Relaxed structures: Fm-3m Pt(110) on Cmcm LaRh(010)

3 cells of Pt(110) on 2 of LaRh(010), with [001] along [100]; the film is strained by +0.8% and −1.8% in the plane and +0.9% along its normal. The learned potential PET-MAD placed the film on the substrate, for up to three pairs of terminations. DFT then relaxed up to 6 Å on each side of the interface, with the rest of the substrate held and the rest of the film rigid, and the same atoms of each slab alone.

The interface (La8Pt27Rh8), relaxed in r2SCAN+rVV10:
43
Lattice="3.966 0 0 0 8.1957 0 0 0 35.84" pbc="T T F"
La 1.978 1.028 7.109
La 1.978 5.126 7.109
Rh 3.954 3.072 7.682
Rh 3.954 7.17 7.682
Rh 3.966 1.025 9.688
Rh 3.966 5.122 9.688
La 1.978 3.076 10.211
La 1.978 7.174 10.211
La 3.963 1.027 12.714
La 3.963 5.125 12.814
Rh 1.981 3.179 13.329
Rh 1.98 7.071 13.329
Rh 1.98 1.028 14.971
Rh 1.98 5.125 15.437
La 3.964 2.99 15.975
La 3.964 7.26 15.975
Pt 1.981 1.026 17.724
Pt 1.981 3.791 17.905
Pt 1.981 6.458 17.905
Pt 3.964 2.381 19.154
Pt 3.964 5.124 19.242
Pt 3.964 7.868 19.154
Pt 1.981 1.027 20.55
Pt 1.981 3.747 20.651
Pt 1.981 6.502 20.651
Pt 3.963 2.381 22.001
Pt 3.963 5.125 22.029
Pt 3.963 7.868 22.001
Pt 1.98 1.027 23.408
Pt 1.98 3.759 23.408
Pt 1.98 6.491 23.408
Pt 3.963 2.392 24.783
Pt 3.963 5.123 24.783
Pt 3.963 7.855 24.783
Pt 1.981 1.025 26.177
Pt 1.981 3.757 26.177
Pt 1.981 6.489 26.177
Pt 0.002 2.388 27.682
Pt 0.002 5.119 27.682
Pt 0.002 7.851 27.682
Pt 1.986 1.02 28.869
Pt 1.986 3.752 28.869
Pt 1.986 6.484 28.869

The strained slab of Fm-3m Pt(110) alone (Pt27), relaxed in r2SCAN+rVV10:
27
Lattice="3.966 0 0 0 8.1957 0 0 0 24" pbc="T T F"
Pt 1.988 1.025 6.584
Pt 1.988 3.758 6.585
Pt 1.988 6.488 6.585
Pt 0.004 2.392 7.755
Pt 0.004 5.124 7.758
Pt 0.004 7.856 7.755
Pt 1.985 1.029 9.268
Pt 1.985 3.76 9.268
Pt 1.985 6.493 9.268
Pt 0.002 2.395 10.618
Pt 0.002 5.127 10.619
Pt 0.002 7.859 10.618
Pt 1.984 1.03 12.008
Pt 1.984 3.762 12.008
Pt 1.984 6.494 12.008
Pt 0.001 2.395 13.383
Pt 0.001 5.126 13.383
Pt 0.001 7.858 13.383
Pt 1.985 1.028 14.777
Pt 1.985 3.76 14.777
Pt 1.985 6.491 14.777
Pt 0.006 2.39 16.282
Pt 0.006 5.122 16.282
Pt 0.006 7.854 16.282
Pt 1.99 1.023 17.469
Pt 1.99 3.755 17.469
Pt 1.99 6.487 17.469
